Relaxed structures: Pm-3m YbPd(111) on P63/mmc BN(0001)

1 cell of YbPd(111) on 4 of BN(0001), with [01-1] along [11-20]; the film is strained by +4.4% and +4.4% in the plane and −3.4% along its normal. The learned potential PET-MAD placed the film on the substrate, for up to three pairs of terminations. DFT then relaxed up to 6 Å on each side of the interface, with the rest of the substrate held and the rest of the film rigid, and the same atoms of each slab alone.

The interface (24 B, 24 N, 6 Pd and 6 Yb atoms), relaxed in r2SCAN+rVV10:
60
Lattice="5.0046 0 0 -2.5023 4.3341 0 0 0 43.2" pbc="T T F"
N 1.268 0.723 6.754
N 3.77 0.723 6.754
B 0.017 1.445 6.754
B 2.519 1.445 6.754
N 0.016 2.89 6.754
N 2.519 2.89 6.754
B -1.234 3.612 6.754
B 1.268 3.612 6.754
B 1.242 0.713 10.077
B 3.744 0.713 10.077
N -0.01 1.436 10.077
N 2.493 1.436 10.077
B -0.01 2.88 10.077
B 2.493 2.88 10.077
N -1.261 3.603 10.077
N 1.241 3.603 10.077
N 1.251 0.722 13.446
N 3.753 0.722 13.446
B 0 1.445 13.446
B 2.502 1.445 13.446
N 0 2.889 13.446
N 2.502 2.889 13.446
B -1.251 3.612 13.446
B 1.251 3.612 13.446
B 1.251 0.722 16.681
B 3.753 0.722 16.681
N 0 1.445 16.681
N 2.502 1.445 16.681
B 0 2.889 16.681
B 2.502 2.889 16.681
N -1.251 3.612 16.681
N 1.251 3.612 16.681
N 1.255 0.712 19.996
N 3.757 0.713 19.997
B 0.004 1.435 19.997
B 2.506 1.435 19.996
N 0.004 2.88 19.997
N 2.506 2.88 19.997
B -1.248 3.602 19.996
B 1.255 3.602 19.996
B 1.24 0.668 23.298
B 3.744 0.668 23.296
N -0.01 1.39 23.253
N 2.492 1.39 23.295
B -0.01 2.834 23.296
B 2.492 2.835 23.31
N -1.261 3.557 23.295
N 1.241 3.557 23.297
Pd 0 1.381 25.906
Yb -0.009 4.274 26.441
Pd 2.498 2.826 27.456
Yb -0.016 1.387 28.584
Pd -0.016 4.276 29.404
Yb 2.497 2.825 30.43
Pd -0.001 1.375 31.414
Yb 0.001 4.268 32.345
Pd 2.502 2.821 33.443
Yb 0.002 1.377 34.334
Pd 0.003 4.264 35.249
Yb 2.501 2.822 36.383

The strained slab of Pm-3m YbPd(111) alone (6 Pd and 6 Yb atoms), relaxed in r2SCAN+rVV10:
12
Lattice="5.0046 0 0 -2.5023 4.3341 0 0 0 24" pbc="T T F"
Pd -0.007 1.384 6.816
Yb -0.014 4.275 7.26
Pd 2.495 2.824 8.303
Yb -0.019 1.386 9.438
Pd -0.018 4.274 10.258
Yb 2.489 2.827 11.284
Pd -0.014 1.381 12.276
Yb -0.012 4.273 13.207
Pd 2.489 2.827 14.305
Yb -0.011 1.383 15.196
Pd -0.01 4.27 16.112
Yb 2.489 2.827 17.246

The interface (24 B, 24 N, 6 Pd and 6 Yb atoms), relaxed in r2SCAN+rVV10:
60
Lattice="5.0046 0 0 -2.5023 4.3341 0 0 0 43.2" pbc="T T F"
N 1.268 0.723 6.832
N 3.77 0.723 6.832
B 0.017 1.445 6.832
B 2.519 1.445 6.832
N 0.016 2.89 6.832
N 2.519 2.89 6.832
B -1.234 3.612 6.832
B 1.268 3.612 6.832
B 1.242 0.713 10.155
B 3.744 0.713 10.155
N -0.01 1.436 10.155
N 2.493 1.436 10.155
B -0.01 2.88 10.155
B 2.493 2.88 10.155
N -1.261 3.603 10.155
N 1.241 3.603 10.155
N 1.251 0.722 13.524
N 3.753 0.722 13.524
B 0 1.445 13.524
B 2.502 1.445 13.524
N 0 2.889 13.524
N 2.502 2.889 13.524
B -1.251 3.612 13.524
B 1.251 3.612 13.524
B 1.251 0.722 16.759
B 3.753 0.722 16.759
N 0 1.445 16.759
N 2.502 1.445 16.759
B 0 2.889 16.759
B 2.502 2.889 16.759
N -1.251 3.612 16.759
N 1.251 3.612 16.759
N 1.254 0.724 20.059
N 3.756 0.724 20.059
B 0.002 1.446 20.06
B 2.505 1.446 20.059
N 0.002 2.891 20.06
N 2.505 2.891 20.06
B -1.249 3.613 20.059
B 1.254 3.613 20.059
B 1.243 0.716 23.329
B 3.755 0.716 23.328
N -0.003 1.435 23.291
B -0.003 2.874 23.327
N 2.499 1.43 23.377
B 2.499 2.88 23.445
N -1.249 3.604 23.38
N 1.244 3.605 23.375
Yb -0.031 4.316 25.992
Pd 2.474 2.868 27.024
Yb -0.025 1.419 27.954
Pd -0.022 4.306 28.866
Yb 2.488 2.856 29.892
Pd -0.013 1.41 30.791
Yb -0.011 4.298 31.825
Pd 2.491 2.848 32.816
Yb -0.011 1.408 33.656
Pd -0.011 4.301 34.85
Yb 2.493 2.861 35.915
Pd -0.014 1.419 36.273

The strained slab of Pm-3m YbPd(111) alone (6 Pd and 6 Yb atoms), relaxed in r2SCAN+rVV10:
12
Lattice="5.0046 0 0 -2.5023 4.3341 0 0 0 24" pbc="T T F"
Yb -0.035 4.31 6.944
Pd 2.474 2.861 7.981
Yb -0.029 1.417 8.907
Pd -0.028 4.306 9.813
Yb 2.479 2.858 10.851
Pd -0.025 1.414 11.748
Yb -0.023 4.302 12.786
Pd 2.478 2.853 13.777
Yb -0.023 1.412 14.617
Pd -0.023 4.306 15.812
Yb 2.48 2.865 16.877
Pd -0.027 1.423 17.234
